Relaxed structures from a DFT study of CpH adsorbed on Ni(111)

They can include metastable forms and reference structures, such as a clean host or a free molecule. Learned potentials proposed many of the starting structures, and made any amorphous part.

A slab (C5H6Ni64, net moment 38.4 μB), relaxed in rev-vdW-DF2 with the first 32 atoms held:
75
Lattice="9.8909 0 0 -4.9455 8.5658 0 0 0 22.5" pbc="T T F"
Ni 0 0 6
Ni 2.473 0 6
Ni 4.946 0 6
Ni 7.418 0 6
Ni -1.236 2.141 6
Ni 1.236 2.141 6
Ni 3.709 2.141 6
Ni 6.182 2.141 6
Ni -2.473 4.283 6
Ni 0 4.283 6
Ni 2.473 4.283 6
Ni 4.946 4.283 6
Ni -3.709 6.424 6
Ni -1.236 6.424 6
Ni 1.236 6.424 6
Ni 3.709 6.424 6
Ni 0 1.428 8.019
Ni 2.473 1.428 8.019
Ni 4.946 1.428 8.019
Ni 7.418 1.428 8.019
Ni -1.236 3.569 8.019
Ni 1.236 3.569 8.019
Ni 3.709 3.569 8.019
Ni 6.182 3.569 8.019
Ni -2.473 5.71 8.019
Ni 0 5.71 8.019
Ni 2.473 5.71 8.019
Ni 4.946 5.71 8.019
Ni -3.709 7.852 8.019
Ni -1.236 7.852 8.019
Ni 1.236 7.852 8.019
Ni 3.709 7.852 8.019
Ni 1.245 0.719 10.028
Ni 3.715 0.708 10.027
Ni 6.188 0.703 10.024
Ni 8.663 0.71 10.028
Ni 7.424 2.849 10.021
Ni 2.478 2.871 10.048
Ni 4.95 2.852 10.024
Ni -1.225 4.992 10.034
Ni 3.702 4.991 10.03
Ni 6.183 4.997 10.019
Ni -2.455 7.129 10.035
Ni 0.019 7.119 10.046
Ni 2.467 7.121 10.035
Ni 4.951 7.135 10.021
Ni 0.005 2.871 10.053
Ni 1.233 4.98 10.065
Ni 4.957 0 12.017
Ni 1.25 2.12 12.011
Ni 3.729 2.128 12.018
Ni 6.183 2.126 12.024
Ni 8.642 2.112 12.022
Ni 4.961 4.274 12.016
Ni 7.379 4.269 11.996
Ni -3.703 6.425 12.024
Ni -1.249 6.428 12.033
Ni 3.75 6.436 12.001
Ni -4.934 8.56 12.026
Ni -2.462 8.56 12.025
Ni 2.481 8.562 12.015
Ni 1.284 6.398 12.117
Ni -0.069 4.251 12.158
Ni 2.529 4.286 12.156
C 0.018 5.323 13.993
C 1.43 5.716 14.014
C -0.079 3.897 14.14
C 2.231 4.489 14.116
H 1.533 2.365 14.229
H -0.795 6.018 14.24
H -0.994 3.425 14.505
H 1.763 6.664 14.454
C 1.281 3.386 14.58
H 3.215 4.555 14.594
H 1.302 3.334 15.693

A slab (C5H6Ni64, net moment 38.6 μB), relaxed in rev-vdW-DF2 with the first 32 atoms held:
75
Lattice="9.8909 0 0 -4.9455 8.5658 0 0 0 22.5" pbc="T T F"
Ni 0 0 6
Ni 2.473 0 6
Ni 4.946 0 6
Ni 7.418 0 6
Ni -1.236 2.141 6
Ni 1.236 2.141 6
Ni 3.709 2.141 6
Ni 6.182 2.141 6
Ni -2.473 4.283 6
Ni 0 4.283 6
Ni 2.473 4.283 6
Ni 4.946 4.283 6
Ni -3.709 6.424 6
Ni -1.236 6.424 6
Ni 1.236 6.424 6
Ni 3.709 6.424 6
Ni 0 1.428 8.019
Ni 2.473 1.428 8.019
Ni 4.946 1.428 8.019
Ni 7.418 1.428 8.019
Ni -1.236 3.569 8.019
Ni 1.236 3.569 8.019
Ni 3.709 3.569 8.019
Ni 6.182 3.569 8.019
Ni -2.473 5.71 8.019
Ni 0 5.71 8.019
Ni 2.473 5.71 8.019
Ni 4.946 5.71 8.019
Ni -3.709 7.852 8.019
Ni -1.236 7.852 8.019
Ni 1.236 7.852 8.019
Ni 3.709 7.852 8.019
Ni 1.24 0.71 10.02
Ni 3.716 0.709 10.028
Ni 6.192 0.721 10.031
Ni 8.661 0.735 10.044
Ni 0.005 2.857 10.032
Ni 2.48 2.856 10.021
Ni 4.956 2.854 10.025
Ni 1.226 4.987 10.043
Ni 3.708 5 10.019
Ni 6.198 4.989 10.043
Ni -2.466 7.127 10.028
Ni 0.001 7.129 10.026
Ni 2.476 7.141 10.022
Ni 4.948 7.137 10.026
Ni 7.431 2.865 10.054
Ni -1.235 4.972 10.077
Ni 1.274 2.119 11.999
Ni 3.714 2.133 12.023
Ni 6.167 2.126 12.026
Ni 2.488 4.284 12.02
Ni 4.902 4.292 12
Ni -1.227 6.44 12.015
Ni 1.249 6.428 12.013
Ni 3.705 6.433 12.025
Ni 6.167 6.441 12.019
Ni -4.937 8.563 12.017
Ni -2.464 8.565 12.024
Ni 0.007 8.564 12.023
Ni 2.479 8.562 12.017
Ni -1.198 2.165 12.111
Ni 0.055 4.265 12.153
Ni 7.343 4.3 12.174
C -1.043 2.874 14.016
C 7.443 3.288 14.021
C -0.219 4.083 14.119
C -2.52 4.714 14.154
H -0.878 6.22 14.21
H 6.623 2.603 14.269
H -0.718 1.911 14.43
H 6.467 5.209 14.517
H 0.765 4 14.59
C -1.147 5.207 14.576
H -1.117 5.277 15.688

A slab (C5H6Ni64, net moment 38.2 μB), relaxed in rev-vdW-DF2 with the first 32 atoms held:
75
Lattice="9.8909 0 0 -4.9455 8.5658 0 0 0 22.5" pbc="T T F"
Ni 0 0 6
Ni 2.473 0 6
Ni 4.946 0 6
Ni 7.418 0 6
Ni -1.236 2.141 6
Ni 1.236 2.141 6
Ni 3.709 2.141 6
Ni 6.182 2.141 6
Ni -2.473 4.283 6
Ni 0 4.283 6
Ni 2.473 4.283 6
Ni 4.946 4.283 6
Ni -3.709 6.424 6
Ni -1.236 6.424 6
Ni 1.236 6.424 6
Ni 3.709 6.424 6
Ni 0 1.428 8.019
Ni 2.473 1.428 8.019
Ni 4.946 1.428 8.019
Ni 7.418 1.428 8.019
Ni -1.236 3.569 8.019
Ni 1.236 3.569 8.019
Ni 3.709 3.569 8.019
Ni 6.182 3.569 8.019
Ni -2.473 5.71 8.019
Ni 0 5.71 8.019
Ni 2.473 5.71 8.019
Ni 4.946 5.71 8.019
Ni -3.709 7.852 8.019
Ni -1.236 7.852 8.019
Ni 1.236 7.852 8.019
Ni 3.709 7.852 8.019
Ni 1.243 0.713 10.023
Ni 3.719 0.724 10.031
Ni 6.181 0.729 10.036
Ni 8.654 0.715 10.023
Ni 2.495 2.845 10.049
Ni 7.403 2.849 10.047
Ni 0.003 2.854 10.027
Ni -1.244 4.987 10.034
Ni 1.246 4.988 10.027
Ni 6.18 4.99 10.035
Ni -2.462 7.138 10.019
Ni 0.005 7.136 10.021
Ni 2.476 7.134 10.028
Ni 4.947 7.138 10.021
Ni 4.944 2.868 10.067
Ni 3.728 4.986 10.053
Ni -0.001 0.009 12.024
Ni -1.231 2.133 12.018
Ni 1.226 2.133 12.017
Ni -2.452 4.294 12.031
Ni 0 4.278 12.025
Ni 2.456 4.286 12.012
Ni -1.229 6.421 12.024
Ni 1.236 6.42 12.025
Ni -3.689 6.468 11.995
Ni 3.701 6.453 12.022
Ni 0.003 8.526 12.001
Ni -2.474 8.56 12.015
Ni 2.479 8.563 12.015
Ni 6.15 2.116 12.122
Ni 3.699 2.094 12.155
Ni 4.961 4.362 12.16
C 5.471 2.361 14.016
C 5.817 3.785 14.005
C 4.01 2.258 14.115
C 4.619 4.564 14.139
H 2.494 3.903 14.202
H 6.82 4.153 14.254
H 6.137 1.604 14.449
H 4.648 5.595 14.498
H 3.586 1.368 14.593
C 3.505 3.627 14.568
H 3.432 3.64 15.68

A slab (C5H6Ni64, net moment 38.5 μB), relaxed in rev-vdW-DF2 with the first 32 atoms held:
75
Lattice="9.8909 0 0 -4.9455 8.5658 0 0 0 22.5" pbc="T T F"
Ni 0 0 6
Ni 2.473 0 6
Ni 4.946 0 6
Ni 7.418 0 6
Ni -1.236 2.141 6
Ni 1.236 2.141 6
Ni 3.709 2.141 6
Ni 6.182 2.141 6
Ni -2.473 4.283 6
Ni 0 4.283 6
Ni 2.473 4.283 6
Ni 4.946 4.283 6
Ni -3.709 6.424 6
Ni -1.236 6.424 6
Ni 1.236 6.424 6
Ni 3.709 6.424 6
Ni 0 1.428 8.019
Ni 2.473 1.428 8.019
Ni 4.946 1.428 8.019
Ni 7.418 1.428 8.019
Ni -1.236 3.569 8.019
Ni 1.236 3.569 8.019
Ni 3.709 3.569 8.019
Ni 6.182 3.569 8.019
Ni -2.473 5.71 8.019
Ni 0 5.71 8.019
Ni 2.473 5.71 8.019
Ni 4.946 5.71 8.019
Ni -3.709 7.852 8.019
Ni -1.236 7.852 8.019
Ni 1.236 7.852 8.019
Ni 3.709 7.852 8.019
Ni 3.691 0.703 10.048
Ni 6.185 0.712 10.029
Ni 0.002 2.845 10.046
Ni 2.474 2.848 10.02
Ni 4.96 2.847 10.018
Ni -1.238 5 10.023
Ni 1.24 4.994 10.02
Ni 3.723 4.989 10.009
Ni 6.193 4.997 10.028
Ni -0.001 7.14 10.026
Ni 2.476 7.139 10.018
Ni 4.951 7.144 10.025
Ni -2.475 7.156 10.047
Ni 1.229 0.71 10.066
Ni 8.669 0.713 10.057
Ni 7.446 2.839 10.056
Ni 6.196 2.14 12.025
Ni 1.276 2.211 12.04
Ni 3.751 2.151 12.002
Ni -2.46 4.277 12.025
Ni -0.007 4.326 12.006
Ni 2.49 4.307 12
Ni 4.958 4.269 12.02
Ni -1.238 6.436 12.024
Ni 1.227 6.427 12.024
Ni 3.686 6.373 11.982
Ni 6.188 6.386 12.017
Ni -0.01 8.564 12.026
Ni 2.434 8.553 12.015
Ni 4.896 8.479 12.122
Ni 2.447 0.038 12.184
Ni -1.182 2.134 12.174
H 1.593 2.686 13.815
C 1.695 0.433 14.034
C -0.414 1.651 14.014
C 9.222 0.218 14.051
C -4.366 8.064 14.051
C 1.078 1.805 14.318
H 5.619 7.014 14.345
H 3.32 8.345 14.347
H -1.114 2.329 14.524
H 2.621 0.166 14.562
H 1.219 2.07 15.387

A slab (C5H6Ni64, net moment 38.2 μB), relaxed in rev-vdW-DF2 with the first 32 atoms held:
75
Lattice="9.8909 0 0 -4.9455 8.5658 0 0 0 22.5" pbc="T T F"
Ni 0 0 6
Ni 2.473 0 6
Ni 4.946 0 6
Ni 7.418 0 6
Ni -1.236 2.141 6
Ni 1.236 2.141 6
Ni 3.709 2.141 6
Ni 6.182 2.141 6
Ni -2.473 4.283 6
Ni 0 4.283 6
Ni 2.473 4.283 6
Ni 4.946 4.283 6
Ni -3.709 6.424 6
Ni -1.236 6.424 6
Ni 1.236 6.424 6
Ni 3.709 6.424 6
Ni 0 1.428 8.019
Ni 2.473 1.428 8.019
Ni 4.946 1.428 8.019
Ni 7.418 1.428 8.019
Ni -1.236 3.569 8.019
Ni 1.236 3.569 8.019
Ni 3.709 3.569 8.019
Ni 6.182 3.569 8.019
Ni -2.473 5.71 8.019
Ni 0 5.71 8.019
Ni 2.473 5.71 8.019
Ni 4.946 5.71 8.019
Ni -3.709 7.852 8.019
Ni -1.236 7.852 8.019
Ni 1.236 7.852 8.019
Ni 3.709 7.852 8.019
Ni 1.239 0.711 10.021
Ni 3.716 0.717 10.035
Ni 6.181 0.728 10.046
Ni 8.655 0.713 10.023
Ni 7.407 2.847 10.035
Ni 0.007 2.854 10.027
Ni -1.23 4.993 10.021
Ni 1.25 4.992 10.027
Ni 3.731 4.981 10.05
Ni 6.179 4.982 10.031
Ni -2.466 7.128 10.019
Ni 0.007 7.149 10.036
Ni 2.477 7.135 10.027
Ni 4.951 7.132 10.024
Ni 2.493 2.842 10.053
Ni 4.935 2.85 10.066
Ni -1.227 2.136 12.014
Ni 1.212 2.132 12.022
Ni -2.434 4.298 12.002
Ni 0.008 4.284 12.025
Ni 2.466 4.292 12.011
Ni -3.702 6.426 12.016
Ni -1.227 6.418 12.024
Ni 1.244 6.423 12.025
Ni 3.714 6.433 12.019
Ni -2.498 8.526 11.995
Ni 0.005 8.541 12.036
Ni 2.488 8.561 12.016
Ni 4.941 8.56 12.024
Ni 6.194 2.178 12.116
Ni 3.654 2.087 12.159
Ni 4.986 4.311 12.16
C 4.627 1.601 13.993
C 5.685 2.616 14.016
C 3.352 2.244 14.142
C 5.037 3.931 14.118
H 4.813 0.546 14.236
H 2.855 4.412 14.239
H 2.479 1.696 14.504
H 6.671 2.418 14.453
C 3.605 3.673 14.585
H 5.597 4.743 14.596
H 3.575 3.714 15.698
